Relaxed point defects in LiTlZn4Mg2S8 (P-4)

Each is one defect in a periodic cell, named by the atoms that it adds and removes. Nearby atoms may have rearranged, and its site needn't be the most stable one. Unless it was free, the lattice is the bulk crystal's, which may come from another functional.

One interstitial Zn atom (Li4Mg8S32Tl4Zn17, charge +1, atomic moments summing to 0.7 μB), loosely relaxed in r2SCAN+rVV10:
65
Lattice="11.0154 0 0 0 11.0154 0 0 0 11.0793" pbc="T T T"
Li 0.005 0.026 0.033
Li 5.47 5.464 0.034
Li 10.988 5.517 0.029
Li 5.51 10.99 0.032
S 6.894 1.233 1.485
S 9.604 4.258 1.484
S 1.356 6.773 1.5
S 6.824 6.773 1.48
S 4.125 9.733 1.498
S 9.67 9.731 1.479
S 1.321 1.305 1.7
S 4.162 4.186 1.704
Zn 2.739 2.748 2.775
Zn 8.218 5.531 2.843
Mg 5.503 8.259 2.847
Mg 11.001 8.255 2.846
Zn 8.273 10.963 2.845
Mg 5.705 2.722 2.924
Mg 10.799 2.775 2.925
Zn 2.768 5.671 2.919
Zn 2.709 10.832 2.913
S 4.07 1.342 4.232
S 1.419 4.144 4.246
S 9.581 6.841 4.208
S 6.926 9.655 4.22
S 9.543 1.276 4.277
S 6.96 4.21 4.286
S 4.124 6.872 4.289
S 1.365 9.632 4.295
Zn 8.258 2.744 5.538
Zn 8.259 8.247 5.545
Zn 5.524 5.513 5.576
Zn 10.918 5.576 5.608
Zn 2.746 8.249 5.551
Zn 5.587 10.925 5.605
Zn 10.981 10.993 5.575
Zn 2.753 2.738 5.704
S 6.868 1.401 6.811
S 9.637 4.09 6.822
S 1.308 6.949 6.828
S 4.178 9.557 6.824
S 1.304 1.395 6.873
S 4.186 4.096 6.875
S 6.852 6.929 6.866
S 9.652 9.579 6.869
Zn 5.54 2.711 8.189
Zn 10.972 2.777 8.191
Mg 2.723 5.542 8.188
Mg 8.238 5.494 8.249
Zn 5.519 8.252 8.237
Zn 10.988 8.258 8.241
Mg 2.748 10.95 8.188
Mg 8.243 11 8.245
S 4.418 1.135 9.407
S 1.09 4.322 9.435
S 9.769 1.337 9.574
S 6.735 4.133 9.598
S 4.246 6.824 9.582
S 9.742 6.842 9.592
S 6.763 9.648 9.612
S 1.248 9.667 9.605
Tl 2.764 2.727 10.69
Tl 8.265 2.731 11.035
Tl 2.756 8.238 11.037
Tl 8.259 8.238 11.063

One interstitial Tl atom (Li4Mg8S32Tl5Zn16, charge +3), loosely relaxed in r2SCAN+rVV10:
65
Lattice="11.0154 0 0 0 11.0154 0 0 0 11.0793" pbc="T T T"
Li 10.94 0.053 0.049
Li 10.993 5.518 0.036
Tl 2.573 2.951 0.121
Li 5.482 5.634 0.064
S 1.277 1.324 1.516
S 6.891 1.401 1.533
S 9.566 4.346 1.516
S 4.095 4.363 1.511
S 1.25 6.841 1.53
S 6.807 6.998 1.546
S 4.023 9.699 1.547
S 9.518 9.812 1.517
Li 7.123 9.463 1.767
Zn 2.666 0.126 2.92
Mg 5.405 2.874 2.891
Mg 10.947 2.852 2.861
Zn 2.632 5.541 2.89
Zn 8.172 5.609 2.897
Mg 10.95 8.36 2.9
Zn 8.309 0.185 3.05
Mg 5.279 8.196 3.086
S 4.045 1.408 4.232
S 6.869 4.24 4.235
S 9.552 6.9 4.232
S 1.383 9.75 4.244
S 6.845 9.75 4.198
S 9.601 1.462 4.32
S 1.338 4.215 4.256
S 3.923 6.8 4.353
Zn 5.434 0.089 5.544
Zn 2.69 2.81 5.534
Zn 10.956 5.562 5.543
Zn 8.223 8.307 5.507
Zn 11.004 0.051 5.569
Zn 8.195 2.86 5.571
Zn 5.451 5.516 5.572
Zn 2.664 8.332 5.588
S 1.293 1.481 6.848
S 6.796 1.469 6.844
S 1.286 6.964 6.848
S 6.782 6.999 6.806
S 9.625 9.644 6.814
S 4.122 9.673 6.849
S 4.117 4.112 6.854
S 9.635 4.145 6.857
Mg 8.144 5.522 8.149
Zn 5.408 8.274 8.144
Zn 10.996 8.335 8.14
Mg 8.266 0.089 8.164
Zn 10.974 2.802 8.193
Zn 5.523 2.861 8.162
Mg 2.716 5.548 8.2
Mg 2.614 11.009 8.187
S 9.827 6.754 9.438
S 4.042 1.536 9.511
S 9.743 1.376 9.575
S 1.199 4.225 9.568
S 6.682 4.241 9.618
S 4.232 6.888 9.567
S 6.873 9.576 9.551
S 1.154 9.708 9.616
Tl 5.41 0.069 10.985
Tl 8.35 2.919 10.951
Tl 8.521 8.036 11.009
Tl 2.593 8.151 10.968

One interstitial Tl atom (Li4Mg8S32Tl5Zn16, charge +1), loosely relaxed in r2SCAN+rVV10:
65
Lattice="11.0154 0 0 0 11.0154 0 0 0 11.0793" pbc="T T T"
Li 5.488 5.491 -0.001
Tl 4.557 1.01 0.662
Li 6.477 10.122 1.021
S 9.615 9.707 1.438
S 1.336 1.287 1.451
S 4.064 4.258 1.452
S 9.701 4.28 1.487
S 1.296 6.744 1.486
S 6.865 6.776 1.457
S 7.179 1.405 1.679
S 4.082 9.444 1.665
Zn 8.274 5.523 2.833
Mg 10.988 8.261 2.829
Mg 11.001 2.746 2.855
Mg 5.513 2.833 2.885
Zn 2.692 5.493 2.865
Zn 2.693 10.975 2.909
Mg 5.53 8.056 3.016
Zn 8.435 10.965 2.985
S 4.083 1.331 4.196
S 1.381 4.162 4.235
S 6.915 4.244 4.232
S 9.575 6.866 4.217
S 1.342 9.682 4.248
S 6.913 9.675 4.195
S 9.639 1.352 4.294
S 4.007 6.776 4.287
Zn 5.488 0.002 5.51
Zn 2.747 2.751 5.509
Zn 8.216 2.759 5.498
Zn 10.98 5.513 5.504
Zn 2.72 8.275 5.519
Zn 8.261 8.269 5.537
Zn 5.508 5.552 5.561
Zn 10.976 11.004 5.589
S 1.296 1.434 6.786
S 6.822 1.414 6.811
S 4.165 4.125 6.769
S 9.61 4.109 6.784
S 1.286 6.955 6.793
S 4.152 9.601 6.813
S 6.81 6.999 6.859
S 9.617 9.614 6.881
Zn 5.511 2.806 8.116
Zn 10.95 2.758 8.097
Mg 2.733 5.537 8.109
Mg 2.632 10.953 8.127
Mg 8.169 5.477 8.163
Zn 5.471 8.324 8.248
Zn 11.003 8.275 8.177
Mg 8.179 0.009 8.258
S 3.861 1.657 9.226
S 1.029 4.362 9.421
S 9.791 1.326 9.521
S 4.253 6.804 9.526
S 9.716 6.823 9.473
S 6.75 4.112 9.595
S 1.256 9.614 9.606
S 6.661 9.75 9.714
Tl 8.293 8.167 10.939
Tl 8.398 2.795 10.998
Tl 2.406 3.055 10.955
Tl 2.737 8.122 11.025
Li 10.913 5.607 11.075
Li 11.002 11 11.073

One interstitial Tl atom (Li4Mg8S32Tl5Zn16, charge +2, atomic moments summing to 0.7 μB), loosely relaxed in r2SCAN+rVV10:
65
Lattice="11.0154 0 0 0 11.0154 0 0 0 11.0793" pbc="T T T"
Li 10.95 0.008 0.023
Li 10.98 5.522 0.026
Li 5.479 5.56 0.036
Tl 2.523 2.948 0.06
Li 6.927 9.774 1.26
S 1.308 1.28 1.49
S 4.09 4.286 1.487
S 9.606 4.304 1.498
S 1.262 6.802 1.512
S 6.836 6.894 1.502
S 9.526 9.754 1.48
S 6.935 1.371 1.578
S 4.056 9.632 1.601
Mg 10.968 2.796 2.845
Zn 2.692 0.05 2.904
Mg 5.437 2.827 2.887
Zn 2.661 5.516 2.866
Zn 8.198 5.553 2.877
Mg 10.959 8.324 2.876
Zn 8.315 0.079 3.019
Mg 5.411 8.168 3.027
S 4.06 1.359 4.225
S 1.351 4.191 4.226
S 6.876 4.219 4.236
S 9.553 6.876 4.221
S 1.372 9.717 4.246
S 6.869 9.717 4.207
S 9.595 1.405 4.278
S 3.973 6.81 4.277
Zn 5.455 0.038 5.545
Zn 10.971 0.016 5.543
Zn 2.703 2.782 5.506
Zn 8.195 2.793 5.539
Zn 10.962 5.534 5.519
Zn 5.472 5.55 5.532
Zn 2.705 8.298 5.546
Zn 8.236 8.283 5.523
S 1.259 1.462 6.787
S 4.124 4.148 6.774
S 9.625 4.11 6.812
S 1.3 6.947 6.812
S 6.798 6.976 6.821
S 9.634 9.619 6.834
S 6.806 1.429 6.857
S 4.142 9.626 6.859
Zn 5.521 2.888 8.094
Mg 8.16 5.482 8.145
Zn -0.001 8.298 8.146
Mg 2.567 10.965 8.113
Mg 8.24 0.016 8.218
Zn 10.964 2.782 8.164
Mg 2.711 5.525 8.18
Zn 5.458 8.263 8.208
S 3.817 1.725 9.231
S 9.835 6.725 9.424
S 1.134 4.255 9.54
S 9.753 1.354 9.558
S 6.712 4.176 9.607
S 4.225 6.845 9.563
S 6.867 9.55 9.634
S 1.197 9.655 9.617
Tl 5.158 0.296 10.848
Tl 8.343 2.832 10.996
Tl 8.509 7.972 10.988
Tl 2.671 8.153 11.028

S in place of one Li atom (Li3Mg8S33Tl4Zn16, charge +1), loosely relaxed in r2SCAN+rVV10:
64
Lattice="11.0154 0 0 0 11.0154 0 0 0 11.0793" pbc="T T T"
Li 0.017 5.486 0.013
Li 5.514 5.538 0.049
Li 5.525 10.995 0.022
S 10.696 0.454 0.752
S 9.636 4.236 1.444
S 1.382 6.772 1.444
S 4.135 9.713 1.44
S 6.879 1.266 1.474
S 4.113 4.184 1.484
S 6.952 6.865 1.465
S 9.717 9.832 1.705
S 1.388 1.278 1.762
Mg 5.528 2.746 2.837
Zn 2.744 5.505 2.836
Zn 8.27 5.507 2.825
Mg 5.509 8.272 2.815
Mg 10.895 2.839 2.939
Mg 0.156 8.186 2.927
Zn 8.15 0.102 2.996
Zn 2.876 10.837 2.967
S 4.1 1.331 4.21
S 1.411 4.198 4.224
S 6.923 4.195 4.198
S 4.119 6.819 4.185
S 9.602 6.852 4.186
S 6.887 9.668 4.249
S 9.575 1.352 4.3
S 1.454 9.65 4.312
Zn 5.483 0 5.55
Zn 2.753 2.759 5.5
Zn -0.001 5.534 5.516
Zn 5.512 5.502 5.528
Zn 8.261 8.24 5.511
Zn 0 -0.001 5.559
Zn 8.23 2.802 5.551
Zn 2.824 8.203 5.557
S 1.355 1.426 6.806
S 6.812 1.438 6.811
S 4.169 4.078 6.815
S 9.672 4.135 6.811
S 1.374 6.89 6.822
S 6.852 6.919 6.825
S 9.684 9.56 6.801
S 4.19 9.578 6.856
Zn 0.004 2.776 8.12
Zn 0.062 8.26 8.147
Mg 8.223 10.981 8.112
Zn 5.496 2.757 8.195
Mg 2.769 5.479 8.215
Mg 8.231 5.49 8.215
Zn 5.527 8.236 8.208
Mg 2.703 10.966 8.188
S 9.661 1.408 9.383
S 4.267 1.263 9.536
S 9.835 6.811 9.52
S 1.248 4.12 9.579
S 6.714 4.174 9.584
S 4.266 6.832 9.569
S 1.201 9.673 9.553
S 6.795 9.67 9.58
Tl 2.841 2.743 10.938
Tl 8.34 8.218 10.918
Tl 2.713 8.276 10.947
Tl 8.26 2.74 10.995

S in place of one Li atom (Li3Mg8S33Tl4Zn16, charge +3), loosely relaxed in r2SCAN+rVV10:
64
Lattice="11.0154 0 0 0 11.0154 0 0 0 11.0793" pbc="T T T"
Li 5.549 0.014 0.028
Li 0.006 5.499 0.02
Li 5.483 5.533 0.015
S 0.099 0.056 0.16
Tl 2.94 8.084 0.247
S 1.415 1.179 1.406
S 6.913 1.258 1.476
S 4.136 4.216 1.513
S 9.657 4.252 1.47
S 1.344 6.71 1.534
S 6.869 6.773 1.501
S 4.235 9.76 1.532
S 9.668 9.616 1.579
Mg 5.544 2.727 2.845
Zn 8.259 0.043 2.898
Mg 10.948 2.786 2.86
Zn 2.759 5.471 2.918
Zn 8.257 5.482 2.867
Mg 5.565 8.243 2.916
Mg 0.074 8.167 2.968
Zn 2.865 10.861 2.986
S 4.077 1.346 4.211
S 9.622 1.332 4.227
S 1.41 4.129 4.222
S 6.906 4.179 4.221
S 4.09 6.838 4.236
S 9.562 6.832 4.242
S 6.934 9.713 4.247
S 1.413 9.68 4.265
Zn 0.014 0.03 5.539
Zn 5.485 0.02 5.545
Zn 2.769 2.758 5.54
Zn 8.257 2.77 5.495
Zn 5.512 5.504 5.541
Zn 11.006 5.49 5.493
Zn 2.79 8.269 5.536
Zn 8.229 8.261 5.528
S 1.337 1.432 6.84
S 6.842 1.439 6.798
S 4.158 4.102 6.84
S 9.652 4.124 6.797
S 6.823 6.948 6.847
S 1.327 6.951 6.808
S 9.655 9.639 6.813
S 4.134 9.622 6.877
Zn 10.734 8.055 7.971
Zn 0.03 2.848 8.1
Zn 5.53 2.766 8.148
Mg 8.208 0.004 8.176
Mg 2.753 0.086 8.211
Mg 2.731 5.535 8.175
Mg 8.209 5.482 8.195
Zn 5.515 8.297 8.196
S 9.697 1.495 9.421
S 4.317 1.312 9.558
S 1.239 4.199 9.563
S 6.708 4.174 9.583
S 9.763 6.804 9.574
S 4.204 6.902 9.556
S 6.765 9.689 9.592
S 1.153 9.85 9.966
Tl 2.96 2.946 10.829
Tl 8.177 8.164 10.972
Tl 8.213 2.822 11.068

S in place of one Li atom (Li3Mg8S33Tl4Zn16, charge -1), loosely relaxed in r2SCAN+rVV10:
64
Lattice="11.0154 0 0 0 11.0154 0 0 0 11.0793" pbc="T T T"
Li 11.007 5.44 0.014
Li 5.509 5.504 0.043
Tl 8.336 8.292 0.004
Tl 2.763 2.633 0.06
Li 5.494 10.942 0.051
Tl 8.112 2.609 0.305
S 1.319 1.186 1.482
S 4.161 4.215 1.511
S 9.654 4.192 1.545
S 1.347 6.756 1.503
S 6.897 6.776 1.497
S 4.121 9.681 1.525
S 9.656 9.781 1.532
S 6.673 1.138 1.734
Zn 2.775 5.506 2.849
Mg 0.028 8.309 2.83
Zn 2.728 11.013 2.85
Mg 0.041 2.696 2.867
Zn 8.281 5.519 2.877
Mg 5.523 8.229 2.863
Mg 5.454 2.787 2.97
Zn 8.236 10.909 2.955
S 4.08 1.284 4.246
S 1.462 4.16 4.222
S 9.61 6.909 4.196
S 9.607 1.294 4.257
S 6.956 4.177 4.264
S 4.122 6.808 4.256
S 6.909 9.585 4.329
S 1.432 9.668 4.27
Zn 0.072 5.615 5.42
Zn 2.832 2.757 5.517
Zn 2.784 8.248 5.539
Zn 8.293 2.723 5.564
Zn 5.558 5.503 5.58
Zn 8.288 8.211 5.633
Zn 0 10.994 5.582
Zn 5.479 10.974 5.557
S 9.757 4.216 6.666
S 1.476 1.363 6.787
S 6.809 1.371 6.817
S 4.221 4.071 6.87
S 6.91 6.833 6.938
S 1.375 6.924 6.854
S 4.184 9.542 6.882
S 9.691 9.589 6.909
Zn 0.362 2.97 7.948
Mg 2.821 5.522 8.226
Zn 5.543 8.205 8.238
Mg 8.283 0.017 8.305
Zn 5.544 2.702 8.252
Mg 8.328 5.325 8.313
Zn 0.044 8.252 8.257
Mg 2.751 10.936 8.281
S 9.484 2.095 8.719
S 4.268 1.29 9.601
S 1.381 4.168 9.608
S 4.261 6.849 9.619
S 9.777 6.811 9.592
S 6.756 9.624 9.594
S 6.765 4.057 9.723
S 1.183 9.705 9.652
S 9.607 0.805 10.404
Tl 2.691 8.28 11.036

S in place of one Li atom (Li3Mg8S33Tl4Zn16, charge -3), loosely relaxed in r2SCAN+rVV10:
64
Lattice="11.0154 0 0 0 11.0154 0 0 0 11.0793" pbc="T T T"
Li 5.47 10.977 0.009
Tl 8.163 2.6 0.249
Tl 8.331 8.408 0.313
Tl 2.656 2.642 0.389
S 1.376 6.765 1.503
S 4.105 9.679 1.536
S 1.013 0.885 1.594
S 9.667 4.175 1.564
S 4.382 4.394 1.576
S 6.737 6.593 1.561
S 9.992 10.083 1.618
S 6.742 1.139 1.727
Zn 2.865 5.534 2.834
Mg 5.504 8.177 2.847
Mg 0.064 8.34 2.827
Mg 0.02 2.638 2.892
Mg 5.504 2.807 2.943
Zn 8.225 5.472 2.875
Zn 2.638 10.953 2.872
Zn 8.353 10.958 2.964
S 9.604 6.906 4.13
S 4.062 1.289 4.164
S 1.485 4.16 4.16
S 6.935 9.591 4.248
S 6.964 4.145 4.332
S 4.104 6.848 4.325
S 9.595 1.342 4.377
S 1.425 9.626 4.363
Zn 0.075 5.607 5.364
Zn 2.842 2.757 5.48
Zn 5.465 10.964 5.478
Zn 5.549 5.506 5.579
Zn 2.769 8.241 5.616
Zn 8.29 8.212 5.581
Zn 0.002 11.001 5.631
Zn 8.265 2.732 5.656
S 9.758 4.252 6.65
S 6.76 1.338 6.786
S 1.498 1.391 6.777
S 1.347 6.892 6.843
S 4.217 4.063 6.851
S 6.907 6.862 6.901
S 4.181 9.581 6.853
S 9.68 9.552 6.894
Zn 0.356 3.022 7.943
Mg 2.766 5.472 8.215
Zn 5.547 8.255 8.216
Zn 5.504 2.646 8.26
Mg 8.374 5.417 8.291
Zn 0.002 8.19 8.283
Mg 2.808 11.003 8.297
Mg 8.2 10.95 8.267
S 9.492 1.972 8.563
S 4.245 6.842 9.538
S 4.242 1.342 9.628
S 6.848 4.023 9.628
S 1.337 4.182 9.581
S 9.748 6.835 9.612
S 6.695 9.64 9.573
S 1.232 9.677 9.583
S 9.623 0.801 10.31
Li 5.55 5.482 10.978
Li 10.999 5.462 11.046
Tl 2.717 8.272 11.009

S in place of one Li atom (Li3Mg8S33Tl4Zn16, charge +2, atomic moments summing to 0.7 μB), loosely relaxed in r2SCAN+rVV10:
64
Lattice="11.0154 0 0 0 11.0154 0 0 0 11.0793" pbc="T T T"
Li 5.516 0.005 0.041
Li -0.001 5.502 0.03
Li 5.496 5.516 0.058
S 10.903 0.119 0.553
S 6.914 1.263 1.46
S 4.1 4.174 1.5
S 9.638 4.233 1.45
S 1.38 6.761 1.46
S 6.907 6.844 1.498
S 4.132 9.748 1.465
S 1.304 1.192 1.676
S 9.75 9.773 1.68
Mg 5.54 2.727 2.828
Zn 8.265 5.49 2.838
Mg 5.501 8.294 2.848
Zn 2.754 5.511 2.858
Zn 8.184 0.13 2.988
Mg 10.895 2.862 2.957
Mg 0.16 8.149 2.972
Zn 2.855 10.849 2.998
S 4.094 1.338 4.207
S 1.424 4.193 4.231
S 6.909 4.188 4.198
S 4.111 6.833 4.203
S 9.588 6.835 4.204
S 6.919 9.689 4.235
S 9.597 1.357 4.299
S 1.435 9.657 4.32
Zn 5.496 0.011 5.54
Zn 2.77 2.767 5.517
Zn 8.225 2.801 5.541
Zn -0.001 5.531 5.527
Zn 5.514 5.506 5.53
Zn 8.259 8.245 5.516
Zn 0.002 0.005 5.577
Zn 2.81 8.217 5.562
S 1.355 1.441 6.811
S 6.812 1.447 6.812
S 4.168 4.094 6.829
S 9.664 4.134 6.804
S 1.346 6.926 6.84
S 6.846 6.932 6.826
S 4.186 9.592 6.846
S 9.664 9.583 6.813
Zn 0.008 2.8 8.106
Mg 8.215 11.006 8.128
Mg 2.743 0.011 8.171
Zn 5.509 2.776 8.191
Mg 2.76 5.51 8.2
Mg 8.229 5.492 8.197
Zn 5.518 8.253 8.193
Zn 10.991 8.255 8.154
S 9.698 1.414 9.389
S 9.802 6.82 9.547
S 1.268 9.635 9.542
S 4.277 1.293 9.554
S 1.222 4.17 9.566
S 6.728 4.182 9.591
S 4.274 6.837 9.565
S 6.756 9.701 9.58
Tl 2.863 2.844 10.868
Tl 8.189 8.146 10.879
Tl 8.274 2.754 10.98
Tl 2.782 8.225 11.033

S in place of one Li atom (Li3Mg8S33Tl4Zn16, charge -2, atomic moments summing to 0.7 μB), loosely relaxed in r2SCAN+rVV10:
64
Lattice="11.0154 0 0 0 11.0154 0 0 0 11.0793" pbc="T T T"
Li 5.537 5.485 0.002
Li 11.006 5.456 0.015
Li 5.482 10.962 0.05
Tl 2.701 2.631 0.145
Tl 8.338 8.335 0.077
Tl 8.16 2.592 0.289
S 1.195 1.058 1.539
S 4.237 4.28 1.541
S 6.846 6.714 1.526
S 1.359 6.766 1.514
S 4.122 9.681 1.542
S 9.672 4.184 1.566
S 9.764 9.89 1.567
S 6.705 1.139 1.732
Zn 2.813 5.515 2.846
Mg 0.043 8.335 2.83
Mg 0.035 2.661 2.892
Zn 8.261 5.502 2.876
Mg 5.519 8.203 2.864
Zn 2.693 10.997 2.868
Mg 5.478 2.8 2.953
Zn 8.275 10.922 2.968
S 4.081 1.292 4.216
S 1.473 4.159 4.204
S 9.61 6.913 4.168
S 9.594 1.31 4.315
S 6.955 4.172 4.288
S 4.114 6.824 4.288
S 6.911 9.587 4.31
S 1.428 9.657 4.313
Zn 0.071 5.614 5.393
Zn 2.841 2.757 5.506
Zn 5.464 10.97 5.536
Zn 8.27 2.728 5.594
Zn 5.552 5.506 5.586
Zn 2.777 8.248 5.564
Zn 8.289 8.209 5.61
Zn 0 11.001 5.608
S 9.742 4.236 6.646
S 1.479 1.385 6.79
S 6.786 1.362 6.799
S 1.372 6.909 6.84
S 4.222 4.069 6.871
S 6.908 6.848 6.931
S 4.176 9.552 6.874
S 9.689 9.568 6.905
Zn 0.341 3.015 7.928
Mg 2.802 5.509 8.224
Zn 5.541 8.229 8.235
Zn 5.536 2.68 8.26
Mg 8.344 5.361 8.305
Zn 0.039 8.219 8.259
Mg 2.769 10.962 8.284
Mg 8.243 10.996 8.274
S 9.484 2.029 8.637
S 4.277 1.285 9.594
S 1.331 4.203 9.572
S 4.264 6.843 9.596
S 9.789 6.802 9.585
S 1.207 9.684 9.625
S 6.716 9.656 9.577
S 6.811 4.036 9.693
S 9.628 0.796 10.352
Tl 2.712 8.276 11.036

S in place of one Li atom (Li3Mg8S33Tl4Zn16, charge -4, atomic moments summing to 0.7 μB), relaxed in r2SCAN+rVV10:
64
Lattice="11.0154 0 0 0 11.0154 0 0 0 11.0793" pbc="T T T"
Tl 8.126 2.695 0.263
Tl 8.333 8.396 0.285
Tl 2.653 2.627 0.354
S 1.377 6.747 1.51
S 4.13 9.697 1.543
S 1.023 0.879 1.613
S 9.819 4.291 1.649
S 4.381 4.359 1.578
S 6.756 6.593 1.571
S 9.984 10.038 1.62
S 6.682 1.01 1.765
Zn 2.865 5.509 2.825
Mg 5.528 8.191 2.849
Mg 0.065 8.315 2.836
Mg 0.029 2.651 2.9
Mg 5.529 2.749 2.915
Zn 8.275 5.476 2.875
Zn 8.339 10.944 2.947
Zn 2.659 10.957 2.879
S 4.059 1.29 4.193
S 1.493 4.16 4.181
S 9.608 6.931 4.178
S 6.972 4.129 4.301
S 4.104 6.852 4.302
S 6.941 9.584 4.275
S 9.591 1.336 4.365
S 1.436 9.611 4.357
Zn 0.065 5.591 5.378
Zn 2.826 2.753 5.487
Zn 5.552 5.49 5.546
Zn 5.484 10.972 5.492
Zn 2.776 8.229 5.613
Zn 8.29 8.232 5.604
Zn 0.002 10.996 5.612
Zn 8.26 2.72 5.653
S 9.749 4.232 6.663
S 6.771 1.34 6.812
S 1.473 1.391 6.783
S 4.193 4.072 6.816
S 1.35 6.888 6.838
S 4.18 9.579 6.846
S 6.884 6.874 6.869
S 9.689 9.569 6.906
Zn 0.326 3.003 7.974
Zn 5.487 2.684 8.245
Mg 2.783 5.478 8.214
Zn 5.535 8.241 8.214
Mg 8.339 5.438 8.263
Zn 0.008 8.195 8.285
Mg 2.802 11.002 8.285
Mg 8.22 10.956 8.314
S 9.459 2.004 8.643
S 6.716 4.168 9.481
S 4.234 6.854 9.545
S 4.24 1.335 9.604
S 1.353 4.191 9.569
S 9.745 6.834 9.594
S 6.693 9.617 9.568
S 1.243 9.674 9.568
S 9.652 0.705 10.284
Li 0.002 5.48 11.037
Li 5.528 5.503 10.985
Tl 2.718 8.283 11.042
Li 5.475 10.973 11.071

S in place of one Mg atom (Li4Mg7S33Tl4Zn16, charge +2), loosely relaxed in r2SCAN+rVV10:
64
Lattice="11.0154 0 0 0 11.0154 0 0 0 11.0793" pbc="T T T"
Li 10.963 0.028 0.029
Li 0.009 5.486 0.036
Li 5.556 5.538 0.012
Li 5.455 11.004 0.012
S 6.821 1.244 1.499
S 4.182 4.282 1.505
S 6.951 6.735 1.494
S 1.34 6.773 1.484
S 9.658 9.747 1.478
S 4.058 9.787 1.484
S 9.721 4.006 1.589
S 1.152 1.607 1.701
Zn 2.811 5.62 2.83
Mg 5.518 8.267 2.786
Mg 11.007 8.262 2.835
Zn 8.192 10.91 2.816
Mg 5.513 2.766 2.856
S 10.969 2.811 2.852
Zn 8.253 5.521 2.978
Zn 2.825 10.913 3.052
S 9.476 1.204 4.241
S 4.113 1.347 4.242
S 9.627 6.841 4.238
S 4.136 6.887 4.229
S 6.89 9.643 4.24
S 6.912 4.162 4.253
S 1.557 4.299 4.26
S 1.381 9.658 4.257
Zn 8.24 2.746 5.542
Zn 2.786 2.754 5.544
Zn 8.248 8.238 5.533
Zn 2.779 8.264 5.546
Zn 0.017 5.532 5.55
Zn 5.513 5.531 5.55
Zn 5.513 10.993 5.557
Zn 11.006 10.994 5.554
S 1.335 1.426 6.796
S 4.172 4.107 6.846
S 9.686 4.083 6.794
S 1.34 6.957 6.841
S 9.671 9.571 6.831
S 6.839 1.409 6.854
S 6.848 6.924 6.859
S 4.166 9.606 6.861
Zn 0.003 2.756 8.143
Zn 5.498 2.759 8.196
Mg 8.278 5.495 8.196
Mg 2.756 5.55 8.192
Zn 5.511 8.264 8.215
Zn 11.012 8.267 8.226
Mg 2.716 11.014 8.204
Mg 8.243 10.96 8.194
S 9.801 1.306 9.513
S 1.208 4.2 9.538
S 4.214 1.353 9.589
S 6.778 4.15 9.591
S 4.26 6.847 9.59
S 9.78 6.812 9.581
S 1.229 9.702 9.611
S 6.753 9.667 9.612
Tl 8.144 2.519 10.91
Tl 2.882 3 10.921
Tl 2.723 8.237 11.024
Tl 8.296 8.249 11.024

S in place of one Mg atom (Li4Mg7S33Tl4Zn16, charge +4), loosely relaxed in r2SCAN+rVV10:
64
Lattice="11.0154 0 0 0 11.0154 0 0 0 11.0793" pbc="T T T"
Li 0.018 0.044 0.022
Li 10.97 5.459 0.047
Li 5.514 5.553 0.046
Li 5.481 10.976 0.044
S 6.843 1.285 1.508
S 4.139 4.236 1.502
S 1.273 6.761 1.463
S 6.944 6.768 1.476
S 4.063 9.752 1.475
S 9.718 9.784 1.457
S 1.197 1.59 1.84
S 9.802 3.9 1.849
Zn 2.761 5.604 2.706
Zn 8.248 10.951 2.721
Mg 5.513 8.27 2.817
Mg 11.011 8.283 2.831
S 0.008 2.761 2.938
Mg 5.502 2.776 2.86
Zn 8.106 5.688 3.094
Zn 2.897 10.836 3.087
S 4.142 1.322 4.236
S 9.765 1.482 4.164
S 1.217 4.007 4.162
S 4.047 6.805 4.181
S 9.609 6.899 4.244
S 6.969 9.728 4.191
S 6.875 4.187 4.257
S 1.401 9.641 4.26
Zn 2.779 8.23 5.537
Zn 8.236 8.296 5.538
Zn 5.557 10.99 5.549
Zn 2.826 2.599 5.604
Zn 8.218 2.888 5.588
Zn 5.461 5.541 5.551
Zn 10.855 5.582 5.633
Zn 0.13 10.956 5.632
S 6.909 1.422 6.803
S 4.106 4.096 6.802
S 1.321 6.908 6.794
S 6.82 6.951 6.813
S 4.195 9.582 6.809
S 9.691 9.611 6.804
S 1.352 1.417 6.888
S 9.653 4.103 6.893
Zn 5.508 2.764 8.11
Zn 0.005 2.77 8.197
Mg 2.728 5.548 8.196
Mg 8.214 5.565 8.228
Zn 5.509 8.267 8.216
Zn 11.012 8.257 8.202
Mg 2.774 10.949 8.215
Mg 8.269 10.966 8.194
S 4.308 1.311 9.541
S 9.817 1.308 9.544
S 1.206 4.201 9.579
S 6.703 4.18 9.573
S 4.256 6.83 9.571
S 9.775 6.831 9.581
S 1.243 9.673 9.589
S 6.76 9.686 9.595
Tl 8.029 2.459 10.766
Tl 2.988 3.006 10.775
Tl 2.716 8.203 11.012
Tl 8.314 8.296 11.014
